Relaxed point defects in MgCdZn2Se4 (I-42m)

Each is one defect in a periodic cell, named by the atoms that it adds and removes. Nearby atoms may have rearranged, and its site needn't be the most stable one. Unless it was free, the lattice is the bulk crystal's, which may come from another functional.

One interstitial As atom (AsCd6Mg6Se24Zn12, charge -3), loosely relaxed in r2SCAN+rVV10:
49
Lattice="2.8975 -8.6925 -5.8869 2.8975 8.6925 -5.8869 8.6925 -2.8975 5.8869" pbc="T T T"
Zn 5.811 -2.898 -8.867
Zn 5.674 2.798 -8.861
Se 4.314 -4.365 -7.615
Se 7.271 -1.483 -7.452
Se 4.208 1.467 -7.442
Cd 5.735 -5.923 -6.043
Cd 11.565 -0.051 -5.912
Mg 8.674 -2.904 -5.821
Cd 5.791 0.058 -5.835
Cd 5.846 5.733 -5.811
Mg 8.625 2.946 -5.747
Se 4.234 -1.586 -4.506
Se 7.121 -4.377 -4.437
Se 4.269 -7.346 -4.349
Se 13.044 -4.324 -4.344
Se 4.292 4.253 -4.313
Se 10.04 -1.432 -4.242
Se 7.294 1.463 -4.182
Se 9.783 -6.973 -3.913
Zn 5.512 -3.118 -3.153
Zn 5.798 -8.715 -2.962
Zn 11.527 -2.92 -2.971
Zn 5.805 2.92 -2.888
Zn 8.367 -5.584 -2.714
Zn 3.325 -0.132 -2.737
Zn 8.666 0.007 -2.52
Se 10.566 1.782 -1.9
Se 6.807 -1.718 -1.832
Se 10.247 -10.132 -1.643
Se 4.252 -4.548 -1.582
Se 10.037 -4.225 -1.518
Se 1.618 -1.401 -1.533
Se 7.242 4.409 -1.523
Se 7.028 -7.221 -1.431
Se 4.655 1.374 -1.384
Mg 11.552 -5.805 -0.273
Cd 8.734 -2.545 0.047
Mg 11.327 0.045 -0.029
As 8.746 0.077 -0.008
Cd 8.661 2.71 0.011
Mg 6.181 -0.035 0.138
Se 10.304 -7.235 1.383
Se 7.269 -4.224 1.475
Se 4.448 -1.393 1.591
Se 10.632 -1.646 1.894
Zn 8.752 0.003 2.54
Zn 9 -5.552 2.673
Zn 5.839 -2.895 2.984
Mg 8.683 -2.967 5.791

One interstitial As atom (AsCd6Mg6Se24Zn12, charge -1), relaxed in r2SCAN+rVV10:
49
Lattice="2.8975 -8.6925 -5.8869 2.8975 8.6925 -5.8869 8.6925 -2.8975 5.8869" pbc="T T T"
Zn 5.813 -2.734 -8.952
Zn 8.985 -0.278 -8.571
Zn 5.78 3.011 -8.616
Se 4.235 -4.084 -7.707
Se 7.282 -1.521 -7.368
Se 4.28 1.521 -7.377
Cd 5.739 -5.454 -5.985
Mg 8.733 -2.9 -5.809
Cd 5.785 0.014 -5.839
As 3.646 -6.408 -4.793
Se 5.293 -8.216 -4.747
Se 13.085 -4.136 -4.37
Se 4.276 -1.467 -4.299
Se 10.095 -1.421 -4.253
Se 7.278 1.527 -4.306
Se 4.321 4.416 -4.349
Se 7.293 -4.254 -4.231
Zn 2.859 0.069 -2.962
Zn 11.529 2.913 -2.968
Zn 5.789 2.97 -2.987
Zn 8.683 -5.784 -2.899
Zn 5.78 -2.836 -2.905
Zn 11.584 -2.848 -2.911
Zn 8.646 0.045 -2.891
Zn 8.816 5.59 -2.899
Se 10.141 -10.204 -1.671
Se 1.353 -1.399 -1.698
Se 4.308 1.585 -1.665
Se 10.149 -4.323 -1.553
Se 7.267 -7.226 -1.491
Se 4.376 -4.255 -1.469
Se 7.094 -1.276 -1.526
Se 10.143 1.46 -1.545
Se 7.203 4.367 -1.532
Mg 0.076 0.112 -0.063
Mg 5.768 -5.801 -0.037
Mg 11.574 -5.8 -0.007
Cd 8.62 -2.806 -0.034
Cd 2.861 -2.679 0.029
Mg 5.522 0.121 0.045
Mg 11.564 0.072 0.036
Cd 8.81 -8.738 0.052
Cd 8.692 2.928 0.09
Se 7.237 -4.44 1.496
Se 10.118 -7.117 1.611
Se 10.127 -1.358 1.554
Se 7.115 1.443 1.555
Se 4.626 -1.637 1.651
Zn 8.626 0.041 2.916

One interstitial As atom (AsCd6Mg6Se24Zn12, charge +1), loosely relaxed in r2SCAN+rVV10:
49
Lattice="2.8975 -8.6925 -5.8869 2.8975 8.6925 -5.8869 8.6925 -2.8975 5.8869" pbc="T T T"
Zn 5.813 -2.849 -8.905
Zn 8.618 0.085 -8.817
Zn 5.912 2.985 -7.83
Se 4.329 -4.283 -7.628
Se 7.268 -1.451 -7.496
Se 4.283 1.389 -7.289
Cd 5.948 -5.733 -6.159
Cd 11.381 -0.133 -6.163
Mg 8.674 -2.897 -5.919
Cd 5.807 -0.144 -5.754
Mg 2.862 2.883 -5.801
Mg 8.87 2.818 -5.684
Cd 5.755 5.948 -5.679
Se 4.376 -7.368 -4.681
Se 7.239 -4.31 -4.355
Se 13.111 -4.265 -4.383
Se 4.256 -1.622 -4.275
Se 10.097 -1.478 -4.347
Se 7.311 1.423 -4.293
Se 4.321 4.295 -4.291
As 3.506 -5.099 -4.14
Zn 8.727 -5.752 -3.03
Zn 11.637 -2.857 -3.049
Zn 2.915 -0.028 -2.988
Zn 5.857 2.893 -2.98
Zn 5.808 -2.938 -2.891
Zn 8.71 -0.034 -2.914
Zn 11.632 2.815 -2.875
Se 10.177 -10.155 -1.697
Se 7.138 -7.089 -1.678
Se 10.204 -4.32 -1.69
Se 4.473 1.342 -1.694
Se 1.493 -1.504 -1.621
Se 7.237 -1.438 -1.573
Se 10.207 1.364 -1.557
Se 7.213 4.401 -1.612
Se 4.644 -4.172 -1.066
Mg 11.605 -5.778 -0.175
Cd 8.71 -2.948 -0.021
Mg 5.816 -0.01 -0.028
Cd 8.708 2.918 -0.04
Se 9.934 -7.172 1.211
Se 7.211 1.442 1.512
Se 10.16 -1.464 1.586
Se 7.328 -4.394 1.687
Se 4.395 -1.275 1.657
Zn 8.694 0.028 2.843
Zn 5.78 -2.897 2.892
Mg 8.619 -2.986 5.654

One interstitial As atom (AsCd6Mg6Se24Zn12, charge +3), loosely relaxed in r2SCAN+rVV10:
49
Lattice="2.8975 -8.6925 -5.8869 2.8975 8.6925 -5.8869 8.6925 -2.8975 5.8869" pbc="T T T"
Zn 6.164 -2.651 -8.694
Se 4.383 -4.343 -7.525
Se 4.375 1.446 -7.531
Se 7.434 -1.271 -7.34
Mg 2.961 2.832 -6.018
Mg 2.934 8.561 -5.873
Cd 5.9 -5.983 -5.838
Mg 8.672 -2.852 -5.792
Cd 5.775 0.068 -5.795
Cd 11.537 0.074 -5.845
Se 4.263 4.393 -4.355
Se 4.25 -7.307 -4.334
Se 13.01 -4.48 -4.254
Se 7.258 -4.345 -4.335
Se 4.328 -1.53 -4.345
Se 10.127 -1.466 -4.277
Se 7.311 1.542 -4.298
Zn 5.862 -8.577 -2.991
Zn 2.907 -5.749 -2.975
Zn 8.663 -0.008 -2.964
Zn 5.74 2.866 -3.008
Zn 8.632 5.776 -3.021
Zn 8.69 -5.708 -2.9
Zn 5.778 -2.935 -2.944
Zn 11.518 -2.854 -2.869
Zn 2.964 -0.079 -2.938
Se 6.986 4.514 -1.701
Se 7.26 -7.154 -1.606
Se 4.377 -4.399 -1.585
Se 10.18 -4.363 -1.557
Se 7.225 -1.452 -1.63
Se 1.417 -1.419 -1.625
Se 4.433 1.366 -1.624
Se 10.157 1.418 -1.576
Se 10.006 -10.364 -1.4
Cd 8.479 3.006 -0.385
Cd 2.982 -2.816 -0.068
Mg 5.872 -0.043 -0.071
Mg 5.818 -5.773 -0.026
Mg 11.556 -5.78 -0.01
Cd 8.641 -2.906 -0.004
Se 10.181 -7.194 1.568
Se 7.199 -4.376 1.593
Se 10.202 -1.405 1.597
Se 4.416 -1.334 1.551
Se 7.346 1.374 1.652
As 10.002 1.589 1.786
Zn 8.7 -5.788 2.914
Zn 8.49 -0.447 3.069

One interstitial As atom (AsCd6Mg6Se24Zn12, charge -2, atomic moments summing to 0.6 μB), loosely relaxed in r2SCAN+rVV10:
49
Lattice="2.8975 -8.6925 -5.8869 2.8975 8.6925 -5.8869 8.6925 -2.8975 5.8869" pbc="T T T"
Zn 5.81 -2.884 -8.85
Zn 5.667 2.81 -8.845
Se 4.301 -4.362 -7.606
Se 7.278 -1.459 -7.461
Se 4.217 1.469 -7.42
Cd 5.74 -5.93 -6.049
Cd 11.571 -0.032 -5.903
Mg 8.67 -2.873 -5.832
Cd 5.801 0.05 -5.829
Mg 8.653 2.896 -5.771
Cd 5.844 5.731 -5.797
Se 7.13 -4.367 -4.459
Se 4.284 -1.617 -4.464
Se 4.264 -7.31 -4.339
Se 13.069 -4.292 -4.33
Se 4.287 4.26 -4.293
Se 10.055 -1.429 -4.239
Se 7.312 1.447 -4.175
Se 9.831 -6.952 -4.054
Zn 5.537 -3.178 -3.098
Zn 5.798 -8.688 -2.972
Zn 11.552 -2.903 -2.963
Zn 5.813 2.918 -2.897
Zn 8.428 -5.564 -2.792
Zn 3.258 -0.181 -2.788
Zn 8.681 -0.024 -2.565
Se 6.87 -1.757 -1.801
Se 10.489 1.784 -1.815
Se 10.234 -10.111 -1.649
Se 7.101 -7.199 -1.493
Se 4.25 -4.562 -1.548
Se 10.092 -4.275 -1.54
Se 1.591 -1.399 -1.504
Se 4.606 1.345 -1.46
Se 7.226 4.431 -1.538
Mg 11.555 -5.836 -0.198
Cd 8.718 -2.674 0.016
As 8.79 0.028 -0.003
Mg 11.377 0.041 -0.006
Cd 8.69 2.807 0.01
Mg 6.151 -0.047 0.076
Se 10.233 -7.204 1.47
Se 7.226 -4.243 1.5
Se 4.437 -1.366 1.568
Se 10.536 -1.676 1.836
Zn 8.726 0.029 2.583
Zn 8.929 -5.51 2.744
Zn 5.808 -2.856 2.973
Mg 8.683 -2.918 5.805

One interstitial As atom (AsCd6Mg6Se24Zn12, atomic moments summing to 0.5 μB), loosely relaxed in r2SCAN+rVV10:
49
Lattice="2.8975 -8.6925 -5.8869 2.8975 8.6925 -5.8869 8.6925 -2.8975 5.8869" pbc="T T T"
Zn 5.93 -2.876 -8.905
Zn 8.791 -0.1 -8.809
Zn 5.976 2.667 -8.535
Se 4.452 -4.288 -7.607
Se 7.349 -1.513 -7.435
Se 4.362 1.364 -7.327
Mg 2.963 -8.616 -5.871
Cd 5.824 -5.797 -5.922
Mg 8.747 -2.905 -5.838
Cd 5.86 -0.124 -5.761
Mg 8.811 2.842 -5.819
Mg 2.963 2.871 -5.846
As 2.443 -5.167 -4.733
Se 4.51 -7.399 -4.29
Se 7.31 -4.332 -4.319
Se 13.169 -4.275 -4.331
Se 4.299 -1.615 -4.28
Se 10.184 -1.448 -4.306
Se 7.346 1.455 -4.275
Se 4.414 4.279 -4.324
Zn 8.735 -5.801 -2.961
Zn 11.682 -2.872 -2.983
Zn 2.941 -0.042 -2.967
Zn 5.839 -2.963 -2.922
Zn 8.744 -0.018 -2.913
Zn 5.856 2.87 -2.918
Zn 8.611 5.863 -2.914
Zn 11.388 3.118 -2.688
Se 10.233 -4.325 -1.694
Se 10.233 -10.2 -1.643
Se 7.215 -7.213 -1.644
Se 7.255 -1.451 -1.584
Se 4.422 1.378 -1.601
Se 4.495 -4.438 -1.489
Se 1.462 -1.382 -1.52
Se 10.202 1.385 -1.498
Se 7.234 4.376 -1.539
Mg 11.668 -5.784 -0.181
Cd 8.685 -8.737 -0.113
Cd 8.739 -2.957 -0.001
Cd 2.953 -2.927 -0.022
Mg 5.854 -0.012 -0.025
Cd 8.73 2.917 0.06
Se 9.453 -6.387 1.169
Se 4.416 -1.412 1.532
Se 7.101 -4.243 1.628
Se 10.224 -1.46 1.565
Se 7.241 1.392 1.577
Zn 8.769 0.002 2.909

One interstitial As atom (AsCd6Mg6Se24Zn12, charge +2, atomic moments summing to 0.6 μB), loosely relaxed in r2SCAN+rVV10:
49
Lattice="2.8975 -8.6925 -5.8869 2.8975 8.6925 -5.8869 8.6925 -2.8975 5.8869" pbc="T T T"
Zn 5.673 -2.971 -9.062
Se 7.242 -1.458 -7.733
Se 4.351 1.413 -7.721
Se 4.31 -4.319 -7.601
As 6.572 0.752 -7.105
Cd 5.831 -5.745 -6.021
Mg 8.647 -2.767 -5.893
Mg 3.036 2.829 -5.896
Cd 5.84 0.045 -4.587
Se 4.332 -7.24 -4.472
Se 13.062 -4.31 -4.476
Se 7.265 -4.272 -4.408
Se 10.142 -1.399 -4.395
Se 4.381 4.306 -4.358
Se 4.126 -1.671 -4.213
Se 7.579 1.752 -3.994
Zn 5.938 -8.652 -3.232
Zn 2.911 -5.656 -3.223
Zn 11.498 -3.023 -3.175
Zn 8.7 -5.785 -3.092
Zn 5.788 -3.023 -2.928
Zn 2.773 0.004 -2.928
Zn 8.868 -0.049 -2.831
Zn 5.793 3.058 -2.822
Se 10.198 -10.141 -1.713
Se 7.211 -7.204 -1.724
Se 10.129 -4.353 -1.703
Se 7.214 -1.443 -1.679
Se 4.389 1.401 -1.682
Se 4.323 -4.458 -1.616
Se 1.352 -1.423 -1.606
Se 10.349 1.376 -1.556
Se 7.203 4.546 -1.548
Cd 8.729 -8.663 -0.155
Mg 11.582 -5.773 -0.221
Cd 8.689 2.872 -0.153
Mg 5.861 -5.79 -0.105
Cd 2.89 -2.872 -0.093
Mg 5.838 0.013 -0.117
Cd 8.689 -2.902 -0.044
Se 10.151 -7.119 1.408
Se 4.458 -1.444 1.42
Se 7.209 -4.38 1.516
Se 10.211 -1.424 1.482
Se 7.218 1.43 1.455
Zn 8.696 0.01 2.794
Zn 8.691 -5.781 2.865
Zn 5.817 -2.882 2.871
Mg 8.661 -2.844 5.773
